Relaxed point defects in Pd3Al (I4/mmm)

Each is one defect in a periodic cell, named by the atoms that it adds and removes. Nearby atoms may have rearranged, and its site needn't be the most stable one. Unless it was free, the lattice is the bulk crystal's, which may come from another functional.

One Pd vacancy (Al16Pd47), relaxed in r2SCAN:
63
Lattice="0 8.0171 7.2505 8.0171 0 7.2505 16.0343 16.0343 14.5009" pbc="T T T"
Al 4.009 0 3.625
Al 0 4.009 3.625
Al 4.009 4.009 3.625
Pd 3.981 1.993 5.368
Pd 1.993 3.981 5.368
Al 5.901 2.116 7.25
Pd 4.009 4.009 7.25
Pd 8.017 4.148 7.25
Al 2.116 5.901 7.25
Al 6.006 6.006 7.25
Pd 4.148 8.017 7.25
Pd 8.017 8.017 7.25
Pd 8.017 1.959 8.776
Pd 1.959 8.017 8.776
Pd 10.01 4.036 9.133
Pd 8.017 6.045 9.094
Pd 6.045 8.017 9.094
Pd 9.99 8.017 9.094
Pd 4.036 10.01 9.133
Pd 8.017 9.99 9.094
Al 12.026 8.017 10.876
Al 8.017 12.026 10.876
Al 12.026 12.026 10.876
Pd 6.122 6.122 10.978
Pd 9.913 6.122 10.978
Pd 6.122 9.913 10.978
Pd 9.913 9.913 10.978
Al 8.017 8.017 11.056
Pd 12.053 6.024 12.618
Pd 12.053 10.01 12.618
Pd 6.024 12.053 12.618
Pd 10.01 12.053 12.618
Pd 9.976 8.017 12.976
Pd 8.017 9.976 12.976
Al 14.023 10.028 14.501
Al 10.134 10.134 14.501
Pd 16.034 11.886 14.501
Pd 12.026 12.026 14.501
Al 13.918 13.918 14.501
Al 10.028 14.023 14.501
Pd 11.886 16.034 14.501
Pd 16.034 14.075 16.026
Pd 14.075 16.034 16.026
Pd 14.042 11.998 16.384
Pd 18.027 11.998 16.384
Pd 11.998 14.042 16.384
Pd 11.998 18.027 16.384
Al 16.034 16.034 17.946
Pd 14.139 14.139 18.024
Pd 17.93 14.139 18.024
Pd 14.139 17.93 18.024
Pd 17.93 17.93 18.024
Pd 20.015 14.042 19.869
Pd 16.034 14.062 19.908
Pd 14.062 16.034 19.908
Pd 18.007 16.034 19.908
Pd 16.034 18.007 19.908
Pd 14.042 20.015 19.869
Pd 22.092 16.034 20.226
Pd 16.034 22.092 20.226
Al 18.045 18.045 21.751
Pd 22.059 20.07 23.634
Pd 20.07 22.059 23.634

One Al vacancy (Al15Pd48), relaxed in r2SCAN:
63
Lattice="0 8.0171 7.2505 8.0171 0 7.2505 16.0343 16.0343 14.5009" pbc="T T T"
Al 4.009 4.009 3.625
Al 6.017 2 7.235
Al 2 6.017 7.235
Pd 4.009 4.009 7.25
Pd 8.017 4.009 7.25
Al 6.017 6.017 7.266
Pd 4.009 8.017 7.25
Pd 8.017 8.017 7.282
Pd 8.017 1.992 9.033
Pd 1.992 8.017 9.033
Pd 10.021 3.999 9.064
Pd 8.017 6.004 9.091
Pd 6.004 8.017 9.091
Pd 10.03 8.017 9.091
Pd 3.999 10.021 9.064
Pd 8.017 10.03 9.091
Pd 10.042 5.992 10.876
Al 8.017 8.017 10.876
Pd 5.992 10.042 10.876
Pd 10.042 10.042 10.876
Al 12.026 12.026 10.876
Pd 8.017 6.004 12.66
Pd 12.035 6.013 12.688
Pd 6.004 8.017 12.66
Pd 10.03 8.017 12.66
Pd 14.042 8.017 12.718
Pd 8.017 10.03 12.66
Pd 12.035 10.021 12.688
Pd 6.013 12.035 12.688
Pd 10.021 12.035 12.688
Pd 8.017 14.042 12.718
Pd 8.017 8.017 14.469
Al 10.017 10.017 14.485
Al 14.035 10.017 14.517
Pd 12.026 12.026 14.501
Pd 16.034 12.026 14.501
Al 10.017 14.035 14.517
Al 14.035 14.035 14.485
Pd 12.026 16.034 14.501
Pd 14.03 12.035 16.314
Pd 18.038 12.035 16.314
Pd 12.035 14.03 16.314
Pd 16.034 14.042 16.283
Pd 14.042 16.034 16.283
Pd 12.035 18.038 16.314
Al 16.034 12.075 18.126
Pd 14.056 14.056 18.126
Pd 18.012 14.056 18.126
Al 12.075 16.034 18.126
Al 19.993 16.034 18.126
Pd 14.056 18.012 18.126
Pd 18.012 18.012 18.126
Al 16.034 19.993 18.126
Pd 20.034 14.03 19.938
Pd 20.034 18.038 19.938
Pd 14.03 20.034 19.938
Pd 18.038 20.034 19.938
Pd 18.026 16.034 19.969
Pd 16.034 18.026 19.969
Al 18.034 18.034 21.767
Pd 22.047 20.034 23.565
Pd 20.034 22.047 23.565
Pd 22.026 22.026 25.377
